Relaxed point defects in SrGaAlTe4 (I222)

Each is one defect in a periodic cell, named by the atoms that it adds and removes. Nearby atoms may have rearranged, and its site needn't be the most stable one. Unless it was free, the lattice is the bulk crystal's, which may come from another functional.

Sr in place of one Te atom (Al8Ga8Sr9Te31, charge +3, atomic moments summing to 0.5 μB), relaxed in r2SCAN+rVV10:
56
Lattice="0 0 -13.3762 -8.2583 8.3136 -6.6881 8.2583 8.3136 -6.6881" pbc="T T T"
Ga -0.033 12.513 -23.375
Te -1.499 11.042 -21.718
Te 1.426 13.891 -21.677
Ga -4.202 8.292 -20.012
Sr -0.066 8.319 -20.021
Ga 4.081 8.349 -20.028
Al 0.011 12.436 -20.019
Sr -0.08 16.534 -20.037
Te -5.695 6.903 -18.354
Te 2.592 6.897 -18.39
Te 1.429 10.979 -18.369
Te 5.561 9.711 -18.329
Te -2.847 9.833 -18.289
Te -1.489 13.83 -18.32
Al -4.265 8.301 -16.7
Al 4.044 8.284 -16.709
Ga -0.003 12.367 -16.671
Sr 4.142 12.406 -16.634
Sr -4.103 12.461 -16.007
Te -1.611 2.663 -15.09
Te 5.471 6.75 -15.082
Te 1.297 5.511 -14.962
Te -2.685 6.871 -15.009
Te 2.655 9.703 -15.002
Te -1.386 10.915 -14.969
Te 1.422 13.871 -15.035
Te -5.614 9.656 -14.943
Al -1.012 4.838 -13.883
Sr 4.125 4.165 -13.371
Ga 4.087 8.245 -13.361
Ga -4.144 8.23 -13.257
Al 0.023 12.435 -13.347
Sr 0.054 8.318 -13.246
Te 5.527 9.672 -11.711
Te -1.412 13.934 -11.732
Te 2.686 6.725 -11.632
Te -5.594 6.837 -11.6
Te -2.661 9.667 -11.635
Te 1.394 11.002 -11.627
Te -1.408 5.626 -11.495
Ga 0.261 4.012 -10.111
Sr 4.043 12.405 -10.105
Al 4.12 8.263 -10.005
Al -4.147 8.297 -9.949
Te -1.345 2.619 -8.444
Te 2.627 9.693 -8.385
Te 1.39 5.624 -8.265
Te -2.737 6.87 -8.259
Te 5.589 6.912 -8.294
Te -5.614 9.818 -8.305
Sr 8.205 8.285 -6.761
Al -0.059 4.1 -6.709
Te 1.345 2.612 -5.015
Te -1.496 5.539 -5.019
Sr 4.103 4.133 -3.937
Ga -0.068 4.064 -3.379

Ga in place of one Te atom (Al8Ga9Sr8Te31, charge +1), relaxed in r2SCAN+rVV10:
56
Lattice="0 0 -13.3762 -8.2583 8.3136 -6.6881 8.2583 8.3136 -6.6881" pbc="T T T"
Ga 0.027 12.498 -23.427
Te -1.412 11.042 -21.768
Te 1.456 13.939 -21.738
Ga -4.142 8.346 -20.08
Al 0.019 12.478 -20.086
Te -5.566 6.892 -18.412
Te 2.69 6.872 -18.38
Te -2.742 9.848 -18.427
Te 5.565 9.768 -18.412
Te 1.454 11.032 -18.416
Te -1.427 13.907 -18.414
Al -4.105 8.344 -16.776
Ga 0.031 4.123 -16.681
Al 4.142 8.321 -16.719
Ga 0.02 12.469 -16.744
Sr -4.059 12.533 -16.634
Te -2.677 6.914 -15.114
Te 5.6 6.891 -15.065
Te -5.571 9.812 -15.13
Te 2.719 9.77 -15.06
Te -1.412 11.028 -15.058
Te 1.479 13.884 -15.062
Te -1.414 2.705 -14.959
Te 1.448 5.479 -14.876
Sr 0.012 16.52 -13.501
Ga -4.119 8.288 -13.397
Sr 0.024 8.333 -13.389
Ga 4.165 8.33 -13.393
Al 0.02 12.468 -13.383
Sr 8.251 8.312 -13.333
Al -0.189 4.248 -13.218
Te -1.539 5.795 -11.654
Te -5.575 6.893 -11.717
Te 2.73 6.864 -11.72
Te -2.723 9.773 -11.73
Te 5.598 9.775 -11.69
Te 1.464 11.041 -11.713
Te -1.425 13.919 -11.733
Ga 0.441 1.461 -10.506
Ga 0.294 4.225 -10.432
Sr -4.11 4.167 -10.057
Al -4.144 8.339 -10.025
Al 4.147 8.326 -10.048
Sr -4.107 12.469 -10.03
Te -1.281 2.724 -8.531
Te 1.468 5.635 -8.442
Te 5.589 6.878 -8.378
Te -5.599 9.782 -8.359
Te 2.709 9.752 -8.376
Te -2.699 6.897 -8.349
Al 0.114 4.155 -6.769
Sr -0.002 8.328 -6.699
Ga 4.124 8.288 -6.708
Te -1.382 5.528 -5.064
Te 1.468 2.718 -5.023
Sr -4.127 4.17 -3.363

Ga in place of one Te atom (Al8Ga9Sr8Te31, charge +3), relaxed in r2SCAN+rVV10:
56
Lattice="0 0 -13.3762 -8.2583 8.3136 -6.6881 8.2583 8.3136 -6.6881" pbc="T T T"
Te -1.379 10.955 -21.776
Te 1.484 13.87 -21.758
Al 0.031 12.43 -20.111
Ga -4.198 8.483 -19.953
Sr 0.063 16.541 -20.003
Sr 0.053 8.355 -19.941
Te -5.612 6.955 -18.402
Te 5.623 9.725 -18.412
Te -2.678 9.829 -18.371
Te 1.453 10.985 -18.421
Te -1.417 13.859 -18.437
Te 2.789 6.89 -18.342
Ga 0.007 12.429 -16.754
Sr 4.004 12.404 -16.816
Al -4.113 8.336 -16.732
Sr -4.026 12.485 -16.67
Al 4.222 8.297 -16.65
Te -1.396 2.627 -15.053
Te -2.645 6.871 -15.137
Te -5.589 9.785 -15.121
Te -1.408 10.989 -15.06
Te 1.479 13.84 -15.086
Te 5.685 6.876 -15.037
Te 2.766 9.75 -15.048
Te 1.535 5.414 -14.918
Sr 0.013 16.442 -13.625
Ga -4.101 8.308 -13.451
Sr 0.082 8.321 -13.472
Al -0.057 4.076 -13.376
Ga 4.196 8.285 -13.378
Al 0.047 12.417 -13.391
Te -1.568 5.62 -11.869
Te -5.539 6.834 -11.785
Te -1.384 13.885 -11.751
Te 2.728 6.83 -11.724
Te -2.624 9.671 -11.732
Te 5.646 9.759 -11.727
Te 1.501 10.997 -11.728
Ga -0.186 2.714 -11.053
Al -4.111 8.254 -10.118
Al 4.172 8.316 -10.088
Sr -3.977 12.433 -10.068
Ga 0.051 12.434 -10.066
Sr 4.141 12.456 -10.074
Ga -0.758 5.47 -9.422
Te -1.299 2.887 -8.546
Te 5.59 6.819 -8.424
Te -5.53 9.711 -8.426
Te 2.762 9.747 -8.384
Te 1.538 5.774 -8.324
Te -2.831 6.753 -8.322
Ga 4.144 8.232 -6.769
Al 0.235 4.176 -6.681
Te -1.346 5.505 -5.059
Te 1.56 2.676 -5.037
Ga 0.091 4.075 -3.339

Ga in place of one Te atom (Al8Ga9Sr8Te31, charge -1), loosely relaxed in r2SCAN+rVV10:
56
Lattice="0 0 -13.3762 -8.2583 8.3136 -6.6881 8.2583 8.3136 -6.6881" pbc="T T T"
Ga -0.015 12.483 -23.416
Te -1.45 11.05 -21.731
Te 1.422 13.93 -21.735
Ga -4.128 8.356 -20.075
Al -0.009 12.491 -20.06
Sr -0.004 8.328 -20.025
Ga 4.103 8.316 -20.044
Te -5.621 6.949 -18.413
Te 5.587 9.73 -18.384
Te -2.665 9.781 -18.397
Te 1.462 11.065 -18.404
Te -1.451 13.912 -18.385
Te 2.677 6.894 -18.328
Al -4.147 8.368 -16.757
Ga -0.027 4.124 -16.652
Sr 4.089 4.161 -16.707
Al 4.143 8.322 -16.692
Ga 0.004 12.474 -16.721
Te -1.602 2.673 -15.128
Te -2.738 6.897 -15.091
Te -5.602 9.789 -15.108
Te 5.576 6.864 -15.043
Te 2.675 9.748 -15.05
Te -1.428 11.017 -15.048
Te 1.454 13.896 -15.036
Te 1.402 5.335 -14.8
Sr -0.034 8.192 -13.383
Ga -4.172 8.335 -13.397
Ga 4.122 8.306 -13.383
Al -0.003 12.466 -13.376
Al -0.189 3.791 -13.133
Ga 1.712 2.581 -11.725
Te -1.536 5.625 -11.745
Te -5.596 6.898 -11.694
Te 2.697 6.862 -11.692
Te -2.7 9.768 -11.719
Te 5.543 9.759 -11.716
Te 1.418 11.017 -11.702
Te -1.445 13.917 -11.729
Ga 0.367 4.26 -10.285
Sr 4.089 12.5 -10.068
Sr -4.036 4.168 -10.018
Al -4.123 8.323 -10.047
Al 4.121 8.325 -10.029
Sr 4.08 4.158 -9.921
Te -1.239 2.751 -8.539
Te -2.686 6.902 -8.351
Te -5.57 9.771 -8.391
Te 2.673 9.759 -8.364
Te 1.451 5.76 -8.278
Te 5.55 6.879 -8.35
Al 0.021 4.199 -6.756
Sr -0.02 0.056 -6.706
Te 1.412 2.748 -5.025
Te -1.428 5.572 -5.011
Sr -0.01 0.064 -0.144

Ga in place of one Te atom (Al8Ga9Sr8Te31, charge +2, atomic moments summing to 0.5 μB), relaxed in r2SCAN+rVV10:
56
Lattice="0 0 -13.3762 -8.2583 8.3136 -6.6881 8.2583 8.3136 -6.6881" pbc="T T T"
Ga 0.019 12.497 -23.413
Te -1.409 11.031 -21.757
Te 1.474 13.922 -21.732
Ga -4.135 8.344 -20.073
Sr 0.02 8.346 -20.054
Al 0.041 12.456 -20.082
Sr -0.019 16.557 -19.988
Te -5.593 6.907 -18.398
Te 2.727 6.893 -18.391
Te -2.706 9.807 -18.402
Te 5.651 9.763 -18.392
Te 1.485 11.022 -18.408
Te -1.413 13.875 -18.407
Al -4.088 8.31 -16.798
Al 4.184 8.316 -16.719
Ga 0.043 12.446 -16.736
Sr 4.148 12.441 -16.682
Sr -3.997 12.529 -16.62
Te -1.529 2.689 -15.147
Te 5.59 6.833 -15.069
Te -5.504 9.752 -15.103
Te 2.739 9.751 -15.067
Te 1.367 5.565 -14.992
Te -2.641 6.879 -15.034
Te -1.395 11.006 -15.049
Te 1.481 13.879 -15.048
Al -0.866 4.826 -13.925
Sr 0.009 16.55 -13.51
Ga 4.153 8.267 -13.404
Sr 0.09 8.406 -13.35
Al 0.02 12.465 -13.378
Ga -4.12 8.238 -13.302
Te -5.57 6.841 -11.665
Te 2.715 6.816 -11.717
Te -2.7 9.731 -11.697
Te 5.568 9.734 -11.74
Te 1.456 11.035 -11.7
Te -1.419 13.915 -11.734
Te -1.411 5.689 -11.575
Ga 0.574 1.694 -10.442
Ga 0.27 4.275 -10.143
Al 4.131 8.311 -10.064
Sr 4.091 12.435 -10.136
Sr -4.093 12.462 -10.056
Al -4.154 8.324 -9.988
Te -1.305 2.669 -8.421
Te 5.625 6.897 -8.401
Te 2.724 9.743 -8.366
Te 1.566 5.625 -8.31
Te -2.693 6.885 -8.337
Te -5.587 9.801 -8.332
Al 0.111 4.128 -6.721
Ga 4.176 8.297 -6.706
Te -1.42 5.547 -5.116
Te 1.483 2.677 -5.018
Ga 0.013 4.134 -3.419

Al in place of one Te atom (Al9Ga8Sr8Te31, charge +1), loosely relaxed in r2SCAN+rVV10:
56
Lattice="0 0 -13.3762 -8.2583 8.3136 -6.6881 8.2583 8.3136 -6.6881" pbc="T T T"
Te -1.443 11.044 -21.742
Te 1.428 13.923 -21.738
Ga -4.24 8.371 -20.093
Al -0.003 12.482 -20.062
Sr -0.051 8.409 -19.992
Ga 4.156 8.359 -20.042
Sr -0.001 16.599 -20.011
Te 2.731 6.941 -18.353
Te -5.757 7.095 -18.358
Te 5.698 9.745 -18.383
Te -2.901 9.943 -18.43
Te 1.468 11.046 -18.408
Te -1.441 13.896 -18.373
Al 4.231 8.318 -16.7
Al -4.168 8.417 -16.71
Ga 0.02 12.457 -16.729
Te -1.586 2.648 -15.263
Te 1.443 5.509 -15.052
Te -2.714 6.907 -15.109
Te 2.735 9.724 -15.058
Te -1.387 10.974 -15.059
Te 5.61 6.827 -15.046
Te -5.597 9.799 -15.002
Te 1.49 13.857 -15.046
Sr -0.049 16.563 -13.699
Al -0.14 3.996 -13.643
Sr 0.034 8.243 -13.396
Ga 4.133 8.231 -13.387
Ga -4.116 8.307 -13.379
Al 0.019 12.438 -13.385
Te -1.43 13.9 -11.76
Al 1.123 2.819 -11.696
Te -1.192 5.36 -11.669
Te -5.505 6.812 -11.721
Te 2.688 6.777 -11.699
Te -2.635 9.693 -11.702
Te 5.523 9.716 -11.723
Te 1.437 11.007 -11.701
Al 4.086 8.298 -10.054
Sr -4.09 12.463 -10.104
Sr 4.032 12.522 -10.106
Sr -4.049 4.124 -10.007
Al -4.121 8.292 -10.045
Ga -0.005 12.48 -10.049
Ga 0.314 4.147 -9.773
Sr 4.171 4.212 -9.746
Te -5.616 9.776 -8.458
Te 5.544 6.881 -8.366
Te 2.695 9.755 -8.364
Te -1.37 2.729 -8.304
Te -2.72 6.906 -8.302
Te 1.507 5.739 -8.143
Al -0.008 4.209 -6.629
Te 1.444 2.727 -5.028
Te -1.486 5.651 -5.015
Ga -0.024 4.163 -3.409

Al in place of one Te atom (Al9Ga8Sr8Te31, charge +3), relaxed in r2SCAN+rVV10:
56
Lattice="0 0 -13.3762 -8.2583 8.3136 -6.6881 8.2583 8.3136 -6.6881" pbc="T T T"
Sr -4.046 12.47 -23.397
Te -1.39 10.94 -21.825
Te 1.456 13.887 -21.785
Al 0.016 12.422 -20.149
Ga -4.186 8.433 -20.029
Sr -0.014 16.573 -19.99
Sr 0.058 8.365 -19.945
Te -5.609 6.891 -18.49
Te -1.416 13.852 -18.456
Te -2.711 9.848 -18.446
Te 1.45 10.99 -18.446
Te 2.787 6.898 -18.332
Te 5.776 9.67 -18.323
Al -4.188 8.371 -16.861
Sr 4.045 12.383 -16.868
Ga 0.001 12.415 -16.774
Sr -4.044 12.537 -16.74
Ga 0.084 4.067 -16.605
Al 4.241 8.284 -16.648
Te -5.873 9.863 -15.48
Te -2.749 6.94 -15.205
Te 2.774 9.744 -15.056
Te -1.432 10.97 -15.104
Te 1.486 13.805 -15.109
Te 5.664 6.855 -15.004
Te -1.386 2.649 -14.932
Te 1.527 5.322 -14.77
Sr 0.007 16.418 -13.67
Sr 0.068 8.284 -13.497
Ga -4.17 8.203 -13.442
Ga 4.185 8.295 -13.357
Al 0.023 12.391 -13.416
Al 0.066 3.86 -13.073
Te -1.538 5.61 -11.896
Te -2.76 9.73 -11.858
Te -5.635 6.833 -11.779
Te -1.407 13.86 -11.773
Te 2.704 6.878 -11.679
Te 5.632 9.761 -11.691
Te 1.467 10.966 -11.74
Al 0.316 2.424 -10.63
Al -4.162 8.297 -10.164
Ga 0.036 12.435 -10.094
Sr 4.124 12.435 -10.074
Al 4.174 8.328 -10.037
Ga -0.736 5.481 -9.479
Te -1.324 2.952 -8.509
Te -2.821 6.811 -8.411
Te 5.584 6.795 -8.409
Te -5.558 9.712 -8.438
Te 1.515 5.791 -8.291
Te 2.813 9.765 -8.307
Ga 4.23 8.251 -6.692
Al 0.196 4.218 -6.62
Te 1.51 2.684 -5.01
Te -1.338 5.548 -4.968

Al in place of one Te atom (Al9Ga8Sr8Te31, charge -1), relaxed in r2SCAN+rVV10:
56
Lattice="0 0 -13.3762 -8.2583 8.3136 -6.6881 8.2583 8.3136 -6.6881" pbc="T T T"
Ga -0.025 12.473 -23.405
Te -1.465 11.051 -21.713
Te 1.422 13.912 -21.727
Ga 4.053 8.302 -20.047
Sr -0.053 8.352 -19.985
Al -0.019 12.489 -20.048
Te -5.589 6.841 -18.421
Te 5.536 9.732 -18.419
Te -2.771 9.806 -18.412
Te 1.444 11.054 -18.393
Te -1.457 13.918 -18.376
Te 2.647 6.894 -18.301
Al -4.145 8.297 -16.761
Sr 4.084 4.135 -16.697
Al 4.137 8.326 -16.692
Ga -0.007 12.473 -16.713
Te -5.617 9.77 -15.185
Te -1.555 2.661 -15.101
Te -2.724 6.87 -15.091
Te -1.454 11.017 -15.051
Te 5.586 6.876 -15.049
Te 2.703 9.78 -15.042
Te 1.438 13.878 -15.022
Te 1.397 5.35 -14.849
Sr -0.042 8.225 -13.414
Ga 4.144 8.322 -13.388
Ga -4.188 8.358 -13.398
Al -0.023 12.452 -13.368
Al -0.117 3.808 -13.123
Te -1.506 5.674 -11.765
Te -5.581 6.843 -11.678
Te 2.701 6.877 -11.708
Te -2.694 9.758 -11.667
Te 5.574 9.754 -11.713
Te 1.399 11.005 -11.693
Te -1.468 13.901 -11.717
Al 1.299 2.377 -11.284
Ga 0.465 4.543 -10.324
Sr -4.028 4.167 -10.032
Al -4.14 8.297 -10.042
Al 4.122 8.335 -10.032
Sr 4.112 12.468 -10.044
Sr 4.065 4.196 -9.914
Te -1.107 2.732 -8.709
Te -2.686 6.88 -8.352
Te -5.609 9.731 -8.376
Te 2.651 9.758 -8.375
Te 5.529 6.878 -8.342
Te 1.482 5.832 -8.23
Al 0.058 4.156 -6.817
Sr 8.232 8.321 -6.769
Sr 0.023 0.035 -6.718
Ga -4.163 8.299 -6.705
Te 1.433 2.726 -5.054
Te -1.437 5.502 -5.082
Ga -0.029 4.103 -3.309

Al in place of one Te atom (Al9Ga8Sr8Te31, charge +2, atomic moments summing to 0.5 μB), loosely relaxed in r2SCAN+rVV10:
56
Lattice="0 0 -13.3762 -8.2583 8.3136 -6.6881 8.2583 8.3136 -6.6881" pbc="T T T"
Te -1.391 10.957 -21.777
Te 1.467 13.874 -21.763
Al 0.024 12.427 -20.117
Ga -4.184 8.422 -20.027
Sr 0.039 16.552 -19.967
Sr 0.047 8.357 -19.948
Te -5.594 6.859 -18.501
Te 5.746 9.69 -18.351
Te -2.725 9.828 -18.42
Te 1.444 10.984 -18.417
Te -1.428 13.853 -18.437
Te 2.786 6.893 -18.336
Sr 4.043 12.417 -16.864
Al -4.194 8.326 -16.828
Ga -0.015 12.414 -16.751
Al 4.241 8.29 -16.658
Sr -4.074 12.511 -16.723
Ga 0.089 4.082 -16.633
Te -5.922 9.8 -15.479
Te -2.759 6.936 -15.159
Te 2.768 9.741 -15.06
Te -1.455 10.979 -15.076
Te 1.468 13.801 -15.086
Te -1.389 2.66 -14.973
Te 5.675 6.867 -15.013
Te 1.517 5.333 -14.793
Sr 0.012 16.445 -13.64
Sr 0.027 8.281 -13.493
Ga -4.24 8.407 -13.48
Ga 4.192 8.298 -13.368
Al 0.016 12.392 -13.392
Al 0.039 3.874 -13.068
Te -1.59 5.658 -11.936
Te -5.586 6.828 -11.766
Te -2.681 9.738 -11.753
Te 2.714 6.877 -11.693
Te 5.639 9.757 -11.702
Te 1.476 10.972 -11.726
Te -1.4 13.868 -11.747
Al 0.353 2.337 -10.74
Al -4.127 8.276 -10.158
Ga 0.041 12.427 -10.068
Al 4.178 8.33 -10.045
Sr -4.039 12.445 -10.024
Ga -0.73 5.449 -9.542
Te -1.298 2.949 -8.579
Te -2.789 6.805 -8.387
Te 5.584 6.798 -8.41
Te -5.554 9.697 -8.439
Te 1.509 5.792 -8.318
Te 2.803 9.763 -8.318
Al 0.181 4.204 -6.662
Ga 4.222 8.253 -6.698
Te 1.519 2.691 -5.041
Te -1.337 5.546 -4.999
Sr -4.1 4.136 -3.356

Al in place of one Sr atom (Al9Ga8Sr7Te32, charge +1), relaxed in r2SCAN+rVV10:
56
Lattice="0 0 -13.3762 -8.2583 8.3136 -6.6881 8.2583 8.3136 -6.6881" pbc="T T T"
Sr 4.16 12.424 -23.36
Te -1.372 11.059 -21.824
Te 1.523 13.916 -21.723
Ga -4.235 8.542 -20.165
Al 0.059 12.449 -20.095
Te 2.724 6.786 -18.444
Te -5.766 7.094 -18.444
Te 5.756 9.541 -18.431
Te -2.722 9.847 -18.445
Te 1.489 10.99 -18.429
Te -1.396 13.866 -18.447
Al -4.136 8.431 -16.752
Sr 4.095 4.132 -16.681
Al 4.137 8.199 -16.744
Sr -4.085 12.491 -16.672
Ga 0.09 12.481 -16.745
Te -1.501 2.617 -15.16
Te -2.696 6.939 -15.152
Te 1.504 14.017 -15.162
Te 5.587 6.815 -15.056
Te 2.704 9.695 -15.146
Te -5.576 9.818 -15.062
Te 1.37 5.515 -15
Te -1.358 11.112 -15.004
Al -0.195 4.051 -13.462
Al 0.2 12.585 -13.463
Sr 0.006 8.309 -13.42
Ga 4.109 8.271 -13.417
Ga -4.094 8.365 -13.42
Sr -8.251 8.308 -13.262
Te -1.53 5.558 -11.772
Te -5.513 6.907 -11.762
Te 1.529 11.077 -11.764
Al -0.003 0.007 -11.662
Te 1.227 2.519 -11.742
Te 2.663 6.82 -11.749
Te 5.528 9.714 -11.744
Te -2.642 9.797 -11.738
Te -1.231 14.113 -11.749
Ga -0.12 4.156 -10.058
Al 4.143 8.224 -10.066
Al -4.135 8.396 -10.07
Ga 0.126 12.493 -10.056
Sr -4.155 4.192 -9.985
Te 5.676 6.809 -8.487
Te -5.676 9.814 -8.507
Te -1.502 2.703 -8.364
Te 1.382 5.574 -8.438
Te -2.775 6.954 -8.321
Te 2.763 9.666 -8.338
Ga 4.228 8.097 -6.79
Al -0.052 4.172 -6.723
Sr -0.004 8.309 -6.73
Te 1.395 2.76 -5.056
Te -1.492 5.627 -5.068
Ga -0.088 4.154 -3.367
